Relaxed structures: P-3m1 ZrTe2(0001) on P42/mnm TiO2(101)

7 cells of ZrTe2(0001) on 4 of TiO2(101), with [41-50] along [1-2-1]; the film is strained by +3.5% and +0.4% in the plane and −2.2% along its normal. The learned potential PET-MAD placed the film on the substrate, for up to three pairs of terminations. DFT then relaxed up to 6 Å on each side of the interface, with the rest of the substrate held and the rest of the film rigid, and the same atoms of each slab alone.

The interface (128 O, 28 Te, 64 Ti and 14 Zr atoms), relaxed in r2SCAN+rVV10:
234
Lattice="9.175 5.4581 0 -9.175 5.4581 0 0 0 44.8" pbc="T T F"
O 0.961 1.795 6.562
O -3.257 4.523 6.563
O 1.33 4.523 6.563
O 5.918 4.523 6.563
O -3.626 7.253 6.562
O 0.961 7.253 6.562
O 5.549 7.253 6.562
O 1.33 9.981 6.563
Ti 0.228 0.342 7.367
Ti -2.522 3.07 7.367
Ti 2.065 3.07 7.367
Ti -4.359 5.8 7.367
Ti 0.228 5.8 7.367
Ti 4.816 5.8 7.367
Ti -2.522 8.528 7.367
Ti 2.065 8.528 7.367
O -1.391 1.435 8.007
O -5.492 4.165 8.008
O -0.904 4.165 8.008
O 3.683 4.165 8.008
O -5.978 6.893 8.007
O -1.391 6.893 8.007
O 3.197 6.893 8.007
O -0.904 9.623 8.008
O -3.218 2.943 9.04
O 1.37 2.943 9.04
O -8.252 5.671 9.039
O -3.664 5.671 9.039
O 0.923 5.671 9.039
O 5.511 5.671 9.039
O -3.218 8.401 9.04
O 1.37 8.401 9.04
Ti -2.187 1.361 9.719
Ti -4.694 4.089 9.717
Ti -0.107 4.089 9.717
Ti 4.48 4.089 9.717
Ti -6.774 6.819 9.719
Ti -2.187 6.819 9.719
Ti 2.401 6.819 9.719
Ti -0.107 9.547 9.717
O -0.913 2.569 10.508
O 3.674 2.569 10.508
O -5.969 5.298 10.508
O -1.381 5.298 10.508
O 3.206 5.298 10.508
O 7.794 5.298 10.508
O -0.913 8.027 10.508
O 3.674 8.027 10.508
O 1.404 1.347 11.477
O -3.697 4.076 11.479
O 0.891 4.076 11.479
O 5.478 4.076 11.479
O -3.183 6.805 11.477
O 1.404 6.805 11.477
O 5.992 6.805 11.477
O 0.891 9.534 11.479
Ti 0 2.554 12.245
Ti -6.881 5.283 12.245
Ti -2.294 5.283 12.245
Ti 2.294 5.283 12.245
Ti 6.881 5.283 12.245
Ti -4.588 8.012 12.245
Ti 0 8.012 12.245
Ti 4.588 8.012 12.245
O -0.898 0.998 13.001
O -5.983 3.727 13.001
O -1.396 3.727 13.001
O 3.192 3.727 13.001
O -5.485 6.456 13.001
O -0.898 6.456 13.001
O 3.689 6.456 13.001
O -1.396 9.185 13.001
O -3.689 2.507 13.974
O 0.898 2.508 13.974
O -7.779 5.237 13.974
O -3.192 5.237 13.974
O 1.396 5.237 13.974
O 5.983 5.237 13.974
O -3.689 7.966 13.974
O 0.898 7.966 13.974
Ti 0 0.952 14.731
Ti -2.294 3.681 14.731
Ti 2.294 3.681 14.731
Ti -4.587 6.41 14.731
Ti 0 6.41 14.731
Ti 4.587 6.41 14.731
Ti -2.294 9.139 14.731
Ti 2.294 9.139 14.731
O -1.396 2.125 15.487
O 3.192 2.125 15.487
O -5.485 4.854 15.487
O -0.898 4.854 15.487
O 3.689 4.854 15.487
O -1.396 7.583 15.487
O 3.192 7.583 15.487
O -0.898 10.312 15.487
O 0.898 0.905 16.46
O -3.192 3.634 16.46
O 1.396 3.634 16.46
O 5.983 3.634 16.46
O -3.69 6.363 16.46
O 0.898 6.363 16.46
O 5.485 6.363 16.46
O 1.396 9.092 16.46
Ti -2.294 2.078 17.216
Ti 2.294 2.078 17.216
Ti -4.587 4.807 17.216
Ti 0 4.807 17.216
Ti 4.588 4.807 17.216
Ti -2.294 7.536 17.216
Ti 2.294 7.536 17.216
Ti 0 10.265 17.216
O -0.898 3.251 17.973
O 3.689 3.251 17.973
O -5.983 5.98 17.973
O -1.396 5.98 17.973
O 3.192 5.98 17.973
O 7.779 5.98 17.973
O -0.898 8.71 17.973
O 3.689 8.71 17.973
O -3.192 2.032 18.946
O 1.396 2.032 18.946
O -3.689 4.761 18.946
O 0.898 4.761 18.946
O 5.485 4.761 18.946
O -3.192 7.49 18.946
O 1.396 7.49 18.946
O 0.898 10.219 18.946
Ti -4.588 3.205 19.702
Ti 0 3.205 19.702
Ti 4.588 3.205 19.702
Ti -6.881 5.934 19.702
Ti -2.294 5.934 19.702
Ti 2.294 5.934 19.702
Ti 6.881 5.934 19.702
Ti 0 8.663 19.702
O -0.89 1.664 20.467
O -6 4.394 20.463
O -1.406 4.391 20.463
O 3.184 4.392 20.467
O -5.473 7.121 20.468
O -0.887 7.121 20.463
O 3.695 7.122 20.462
O -1.409 9.853 20.467
O -3.692 3.178 21.44
O 0.899 3.178 21.437
O -7.786 5.911 21.439
O -3.191 5.911 21.436
O 1.393 5.909 21.435
O 5.974 5.909 21.439
O -3.686 8.638 21.435
O 0.897 8.638 21.439
Ti 0.08 1.653 22.216
Ti -6.981 4.378 22.222
Ti -2.376 4.373 22.21
Ti 2.216 4.387 22.216
Ti 6.786 4.392 22.226
Ti -4.498 7.11 22.205
Ti 0.088 7.102 22.225
Ti 4.664 7.104 22.235
O -1.405 2.768 22.898
O 3.192 2.769 22.897
O -5.481 5.497 22.878
O -0.894 5.498 22.9
O 3.685 5.497 22.922
O 8.274 5.496 22.903
O -1.398 8.23 22.898
O 3.18 8.229 22.899
O 0.869 1.606 23.939
O -3.176 4.339 23.923
O 1.4 4.324 23.92
O 5.977 4.32 23.936
O -3.699 7.055 23.936
O 0.894 7.059 23.931
O 5.46 7.069 23.935
O 1.402 9.791 23.943
Ti 2.469 2.639 24.565
Ti -2.114 2.657 24.584
Ti -4.781 5.376 24.557
Ti -0.191 5.362 24.591
Ti 4.373 5.36 24.63
Ti 8.958 5.377 24.598
Ti -2.098 8.093 24.572
Ti 2.498 8.109 24.594
O -1.391 1.19 25.334
O -5.499 3.917 25.332
O -5.961 6.634 25.315
O -1.339 6.643 25.349
O -0.935 3.909 25.351
O 3.601 3.914 25.38
O 3.233 6.652 25.37
O -0.97 9.387 25.361
Te -2.724 3.979 28.122
Te 1.232 4.758 28.1
Te 5.19 5.51 28.116
Te -0.031 0.82 28.169
Te -5.283 7.101 28.221
Te -1.381 7.889 28.238
Te 2.503 8.656 28.184
Zr -2.258 1.65 29.846
Zr 1.679 2.429 29.878
Zr -4.908 4.758 29.907
Zr -0.969 5.535 29.877
Zr 2.973 6.319 29.859
Zr -3.569 8.66 29.942
Zr 0.345 9.435 29.969
Te -0.533 3.208 31.597
Te 3.387 4.02 31.625
Te -3.145 6.307 31.641
Te 0.79 7.073 31.63
Te 4.718 7.872 31.596
Te 7.317 4.821 31.652
Te -7.079 5.572 31.654
Te -0.111 0.889 34.839
Te -2.732 4.008 34.839
Te 1.2 4.788 34.839
Te 5.132 5.568 34.839
Te -5.353 7.127 34.839
Te -1.421 7.907 34.839
Te 2.511 8.687 34.839
Zr -2.305 1.688 36.567
Zr 1.627 2.468 36.567
Zr -4.926 4.807 36.567
Zr -0.994 5.587 36.567
Zr 2.938 6.367 36.567
Zr -3.616 8.706 36.567
Zr 0.317 9.486 36.567
Te -0.565 3.256 38.298
Te 3.367 4.036 38.298
Te 7.3 4.816 38.298
Te -7.118 5.596 38.298
Te -3.186 6.375 38.298
Te 0.746 7.155 38.298
Te 4.678 7.935 38.298

The strained slab of P-3m1 ZrTe2(0001) alone (28 Te and 14 Zr atoms), relaxed in r2SCAN+rVV10:
42
Lattice="9.175 5.4581 0 -9.175 5.4581 0 0 0 24" pbc="T T F"
Te -0.1 0.84 6.921
Te -2.72 3.959 6.921
Te 1.212 4.737 6.92
Te 5.143 5.517 6.92
Te -5.342 7.078 6.92
Te -1.411 7.857 6.92
Te 2.522 8.637 6.921
Zr -2.296 1.626 8.65
Zr 0.327 9.423 8.65
Zr 1.638 2.405 8.651
Zr -4.916 4.745 8.651
Zr -0.981 5.523 8.651
Zr 2.948 6.304 8.652
Zr -3.604 8.643 8.651
Te -0.551 3.208 10.377
Te 3.381 3.987 10.378
Te 7.313 4.767 10.377
Te -7.106 5.547 10.378
Te -3.172 6.326 10.377
Te 0.76 7.107 10.379
Te 4.69 7.886 10.378
Te -0.126 0.878 13.621
Te -2.747 3.997 13.621
Te 1.185 4.776 13.621
Te 5.117 5.556 13.621
Te -5.369 7.116 13.621
Te -1.437 7.895 13.621
Te 2.495 8.675 13.621
Zr -2.32 1.677 15.349
Zr 1.612 2.457 15.349
Zr -4.942 4.796 15.349
Zr -1.01 5.576 15.349
Zr 2.923 6.355 15.349
Zr -3.631 8.695 15.349
Zr 0.301 9.474 15.349
Te -0.58 3.245 17.08
Te 3.352 4.025 17.08
Te 7.284 4.804 17.08
Te -7.134 5.584 17.08
Te -3.202 6.364 17.08
Te 0.73 7.144 17.08
Te 4.663 7.923 17.08
